Relaxed point defects in W2RuSe4 (P-1)

Each is one defect in a periodic cell, named by the atoms that it adds and removes. Nearby atoms may have rearranged, and its site needn't be the most stable one. Unless it was free, the lattice is the bulk crystal's, which may come from another functional.

One W vacancy (Ru12Se48W23), relaxed in r2SCAN+rVV10:
83
Lattice="6.5247 7.078 -6.7442 -6.7554 7.1484 -6.8966 -14.7177 27.0432 -7.1803" pbc="T T T"
W -13.297 37.116 -17.056
W -11.53 32.81 -16.749
Se -15.673 36.109 -16.595
Se -8.594 29.452 -16.458
Se -12.324 35.131 -15.794
Ru -10.583 30.629 -15.54
Se -16.042 32.844 -15.451
Se -9.393 32.812 -15.409
Se -8.984 26.199 -15.301
Se -12.762 31.741 -14.782
Se -5.694 25.092 -14.639
Se -16.419 29.976 -13.198
Se -9.345 23.317 -13.051
Se -9.788 29.942 -13.134
Se -2.245 16.658 -12.89
Se -13.153 28.875 -12.511
Se -6.065 22.197 -12.38
Se -6.511 28.812 -12.427
Ru -18.601 31.071 -12.44
Ru -11.97 31.058 -12.373
Ru -11.527 24.436 -12.305
Ru -4.448 17.769 -12.153
Ru -4.884 24.388 -12.239
Se -16.856 26.569 -12.191
Se -10.217 26.541 -12.089
Se -9.802 19.925 -12.031
Se -3.149 19.876 -11.95
Se -2.699 13.269 -11.878
Se -13.515 25.609 -11.383
Se -6.876 25.567 -11.311
Se -6.459 18.921 -11.23
W -17.652 28.899 -11.234
W -11.016 28.875 -11.164
Se 0.647 12.29 -11.092
W -10.58 22.252 -11.092
W -3.939 22.205 -11.033
W -3.492 15.593 -10.932
W -15.889 24.579 -10.933
W -8.833 17.878 -10.787
W -9.254 24.553 -10.829
W -2.181 17.904 -10.67
W -1.727 11.279 -10.624
W -12.742 23.402 -10.169
W -13.179 30.021 -10.237
W -6.105 23.361 -10.11
W -5.677 16.726 -10.016
W -10.99 19.055 -9.865
W -11.419 25.7 -9.91
Se -8.082 15.735 -9.762
W -4.359 19.037 -9.76
Se -15.555 29.001 -9.765
W -3.896 12.426 -9.692
W 2.729 12.388 -9.611
Se -8.479 22.346 -9.625
Se -1.398 15.693 -9.452
Se -12.21 28.033 -8.978
Se -11.778 21.406 -8.915
Se -4.706 14.749 -8.752
Se 1.982 14.739 -8.772
Se -5.139 21.375 -8.848
Ru -10.018 16.903 -8.678
Ru -10.47 23.514 -8.696
Se -8.842 19.126 -8.565
Ru -2.927 10.247 -8.484
Ru -3.399 16.86 -8.539
Ru 3.696 10.197 -8.397
Se -1.753 12.436 -8.359
Se -8.412 12.462 -8.423
Se -12.642 24.629 -7.942
Se -5.586 17.969 -7.798
Se -5.135 11.344 -7.725
Se 1.501 11.298 -7.649
Se -9.23 16.203 -6.267
Se -2.209 9.565 -6.106
Se -5.96 15.106 -5.543
Se 1.142 8.431 -5.397
Se -5.515 8.47 -5.369
Ru -4.314 10.596 -5.303
Se -2.681 6.189 -4.956
Se -6.338 11.841 -4.403
Se 0.755 5.189 -4.265
W -1.631 4.177 -3.805
W -5.545 9.587 -3.227
